Relaxed surfaces of Co2ZnSi (P4/mmm)

Miller indices refer to the conventional cell with roughly a = 2.7 Å, c = 5.9 Å. A slab's termination, or an adsorbate's site, needn't be the most stable one. Unless it was free, the lattice is the bulk crystal's, which may come from another functional.

A (102) slab (14 Co, 7 Si and 7 Zn atoms), relaxed in PBEsol:
28
Lattice="2.6922 0 0 0 8.0279 0 0 0 26.215" pbc="T T F"
Zn 1.346 5.435 6.94
Si 1.346 1.457 7.083
Co 0 3.3 7.178
Co 0 7.593 7.264
Co 0 1.467 9.085
Si 1.346 7.607 9.097
Zn 1.346 3.575 9.152
Co 0 5.676 9.168
Co 0 7.601 10.993
Si 1.346 5.715 11.05
Zn 1.346 1.699 11.159
Co 0 3.819 11.22
Co 0 5.796 12.95
Si 1.346 3.916 13.107
Zn 1.346 7.93 13.107
Co 0 2.036 13.265
Co 0 4.014 14.995
Zn 1.346 6.133 15.055
Co 0 0.231 15.222
Si 1.346 2.118 15.165
Co 0 2.156 17.047
Si 1.346 0.226 17.118
Zn 1.346 4.257 17.063
Co 0 6.365 17.13
Co 0 0.24 18.951
Co 0 4.532 19.037
Si 1.346 6.375 19.131
Zn 1.346 2.397 19.275

A (001) slab (12 Co, 6 Si and 6 Zn atoms), relaxed in PBEsol:
24
Lattice="2.6922 0 0 0 5.3845 0 0 0 31.8831" pbc="T T F"
Zn 1.346 4.038 7.165
Co 0 2.704 8.722
Co 0 5.373 8.722
Si 1.346 1.346 9.976
Si 1.346 4.038 10.03
Co 0 0.009 11.363
Co 0 2.683 11.363
Zn 1.346 1.346 12.982
Zn 1.346 4.038 12.976
Co 0 2.693 14.615
Co 0 5.383 14.615
Si 1.346 1.346 15.941
Si 1.346 4.038 15.943
Co 0 0.001 17.268
Co 0 2.691 17.268
Zn 1.346 1.346 18.907
Zn 1.346 4.038 18.901
Co 0 2.701 20.521
Co 0 5.376 20.521
Si 1.346 1.346 21.854
Si 1.346 4.038 21.907
Co 0 0.012 23.161
Co 0 2.68 23.161
Zn 1.346 1.346 24.718

A (110) slab (14 Co, 7 Si and 7 Zn atoms), relaxed in PBEsol:
28
Lattice="3.8074 0 0 0 5.9544 0 0 0 25.4422" pbc="T T F"
Zn 0 0 6.932
Si 0 2.977 6.889
Co 1.904 1.683 7.07
Co 1.904 4.271 7.07
Zn 1.904 0 8.878
Co 0 1.646 8.933
Si 1.904 2.977 8.916
Co 0 4.308 8.933
Zn 0 0 10.809
Co 1.904 1.642 10.821
Si 0 2.977 10.812
Co 1.904 4.312 10.821
Zn 1.904 0 12.721
Co 0 1.646 12.721
Si 1.904 2.977 12.721
Co 0 4.309 12.721
Zn 0 0 14.633
Co 1.904 1.642 14.621
Si 0 2.977 14.63
Co 1.904 4.312 14.621
Co 0 1.646 16.509
Si 1.904 2.977 16.527
Co 0 4.308 16.509
Zn 1.904 0 16.564
Co 1.904 1.683 18.372
Co 1.904 4.271 18.372
Zn 0 0 18.51
Si 0 2.977 18.553

A (103) slab (28 Co, 14 Si and 14 Zn atoms), relaxed in PBEsol:
56
Lattice="2.6922 0 0 0 20.0686 0 0 0 25.203" pbc="T T F"
Zn 1.346 19.4 7.055
Co 0 1.268 7.645
Co 0 11.297 7.637
Si 1.346 3.125 7.831
Si 1.346 13.129 7.837
Co 0 4.874 8.327
Co 0 14.875 8.316
Zn 1.346 6.945 8.424
Zn 1.346 16.938 8.427
Co 0 8.925 9.143
Co 0 18.972 9.117
Si 1.346 0.824 9.438
Si 1.346 10.791 9.385
Co 0 2.671 9.796
Co 0 12.665 9.78
Zn 1.346 4.692 10.304
Zn 1.346 14.703 10.295
Co 0 6.719 10.714
Co 0 16.753 10.697
Si 1.346 8.598 10.954
Si 1.346 18.613 10.959
Co 0 0.418 11.28
Co 0 10.477 11.282
Zn 1.346 2.465 11.848
Zn 1.346 12.507 11.834
Co 0 4.507 12.374
Co 0 14.552 12.37
Si 1.346 6.384 12.602
Si 1.346 16.418 12.602
Co 0 8.26 12.829
Co 0 18.284 12.833
Zn 1.346 0.26 13.369
Zn 1.346 10.302 13.355
Co 0 2.29 13.921
Co 0 12.349 13.923
Si 1.346 4.169 14.249
Si 1.346 14.222 14.244
Co 0 6.048 14.489
Co 0 16.083 14.506
Zn 1.346 8.075 14.899
Zn 1.346 18.132 14.908
Co 0 0.102 15.423
Co 0 10.096 15.407
Si 1.346 1.976 15.818
Si 1.346 11.943 15.765
Co 0 3.842 16.06
Co 0 13.864 16.086
Zn 1.346 5.822 16.779
Zn 1.346 15.898 16.776
Co 0 7.893 16.876
Co 0 17.961 16.887
Si 1.346 9.642 17.372
Si 1.346 19.707 17.366
Co 0 1.47 17.566
Co 0 11.499 17.558
Zn 1.346 13.436 18.148
